Relaxed surfaces of Zr5Ge4 (P41212)

Miller indices refer to the conventional cell with roughly a = 7.3 Å, c = 13.2 Å. A slab's termination, or an adsorbate's site, needn't be the most stable one. Unless it was free, the lattice is the bulk crystal's, which may come from another functional.

A (110) slab (32 Ge and 40 Zr atoms), relaxed in r2SCAN:
72
Lattice="10.2652 0 0 0 13.1992 0 0 0 23.6818" pbc="T T F"
Ge 9.031 4.215 7.429
Ge 4.581 4.443 7.42
Ge 5.685 8.756 7.42
Ge 1.234 8.984 7.429
Zr 0 6.6 7.56
Zr 1.769 3.866 7.873
Zr 6.87 6.159 7.854
Zr 3.395 7.04 7.854
Zr 8.496 9.333 7.873
Ge 6.889 0.771 8.035
Ge 3.376 12.428 8.035
Zr 4.388 1.752 8.313
Zr 5.877 11.447 8.313
Zr 9.444 1.722 8.464
Zr 0.821 11.477 8.464
Ge 1.762 1.078 8.85
Ge 8.503 12.122 8.85
Zr 6.906 3.305 9.178
Zr 3.359 9.894 9.178
Ge 1.713 5.691 9.772
Ge 8.552 7.509 9.772
Zr 9.474 4.92 10.146
Zr 4.361 4.95 10.121
Zr 5.904 8.249 10.121
Zr 0.791 8.279 10.146
Ge 6.864 5.672 10.704
Ge 3.401 7.527 10.704
Zr 0 0 10.938
Ge 4.818 2.236 10.911
Ge 5.447 10.963 10.911
Zr 6.884 0.345 10.971
Ge 8.848 2.369 10.986
Zr 1.768 2.938 11.04
Zr 8.497 10.261 11.04
Ge 1.418 10.83 10.986
Zr 3.381 12.854 10.971
Zr 6.901 3.661 12.642
Zr 3.364 9.538 12.642
Ge 3.715 4.23 12.696
Zr 1.751 6.254 12.711
Zr 5.133 6.6 12.744
Zr 8.514 6.945 12.711
Ge 6.55 8.969 12.696
Ge 9.95 4.363 12.77
Ge 0.315 8.836 12.77
Ge 1.732 0.928 12.978
Ge 8.534 12.271 12.978
Zr 4.341 1.68 13.536
Zr 5.924 11.519 13.536
Zr 9.494 1.65 13.561
Zr 0.772 11.55 13.561
Ge 6.846 0.909 13.909
Ge 3.419 12.29 13.909
Zr 1.773 3.295 14.504
Zr 8.492 9.904 14.504
Ge 6.895 5.522 14.832
Ge 3.371 7.677 14.832
Zr 4.312 4.877 15.218
Zr 5.953 8.322 15.218
Zr 9.52 4.847 15.369
Zr 0.745 8.352 15.369
Ge 1.756 5.829 15.647
Ge 8.509 7.37 15.647
Zr 1.738 0.441 15.827
Zr 6.902 2.734 15.809
Zr 3.363 10.466 15.809
Zr 8.528 12.759 15.827
Zr 5.133 0 16.121
Ge 9.713 2.156 16.262
Ge 3.898 2.384 16.253
Ge 6.367 10.815 16.253
Ge 0.552 11.043 16.262

A (110) slab with H added as an adsorbate (32 Ge, 1 H and 40 Zr atoms), relaxed in r2SCAN with the first 36 atoms held:
73
Lattice="10.2652 0 0 0 13.1992 0 0 0 23.6818" pbc="T T F"
Ge 9.031 4.215 6.179
Ge 4.581 4.443 6.17
Ge 5.685 8.756 6.17
Ge 1.234 8.984 6.179
Zr 0 6.6 6.31
Zr 1.769 3.866 6.623
Zr 6.87 6.159 6.604
Zr 3.395 7.04 6.604
Zr 8.496 9.333 6.623
Ge 6.889 0.771 6.785
Ge 3.376 12.428 6.785
Zr 4.388 1.752 7.063
Zr 5.877 11.447 7.063
Zr 9.444 1.722 7.214
Zr 0.821 11.477 7.214
Ge 1.762 1.078 7.6
Ge 8.503 12.122 7.6
Zr 6.906 3.305 7.928
Zr 3.359 9.894 7.928
Ge 1.713 5.691 8.522
Ge 8.552 7.509 8.522
Zr 9.474 4.92 8.896
Zr 4.361 4.95 8.871
Zr 5.904 8.249 8.871
Zr 0.791 8.279 8.896
Ge 6.864 5.672 9.454
Ge 3.401 7.527 9.454
Zr 0 0 9.688
Zr 6.884 0.345 9.721
Ge 4.818 2.236 9.661
Ge 8.848 2.369 9.736
Ge 1.418 10.83 9.736
Ge 5.447 10.963 9.661
Zr 3.381 12.854 9.721
Zr 1.768 2.938 9.79
Zr 8.497 10.261 9.79
Zr 6.903 3.664 11.393
Ge 3.717 4.228 11.449
Ge 6.549 8.97 11.446
Zr 3.357 9.534 11.395
Ge 9.958 4.363 11.524
Zr 1.752 6.253 11.458
Zr 5.132 6.602 11.496
Zr 8.518 6.948 11.458
Ge 0.315 8.837 11.517
Ge 1.732 0.928 11.738
Ge 8.533 12.277 11.729
Zr 4.342 1.674 12.285
Zr 9.498 1.653 12.308
Zr 5.925 11.527 12.274
Zr 0.77 11.55 12.312
Ge 3.414 12.263 12.591
Ge 6.852 0.922 12.678
Zr 1.783 3.289 13.271
Zr 8.493 9.905 13.253
Ge 6.905 5.529 13.582
Ge 3.369 7.685 13.594
Zr 4.323 4.888 13.962
Zr 5.946 8.333 13.968
Zr 9.537 4.858 14.121
Zr 0.744 8.34 14.115
Ge 1.768 5.82 14.402
Ge 8.505 7.378 14.398
Zr 1.775 0.374 14.62
Zr 6.934 2.733 14.587
Zr 3.302 10.512 14.575
Zr 8.529 12.78 14.588
Zr 5.112 13.173 14.829
Ge 9.753 2.151 15.002
Ge 3.961 2.402 14.99
Ge 6.401 10.827 14.99
Ge 0.475 11.005 14.99
H 3.294 12.381 15.567
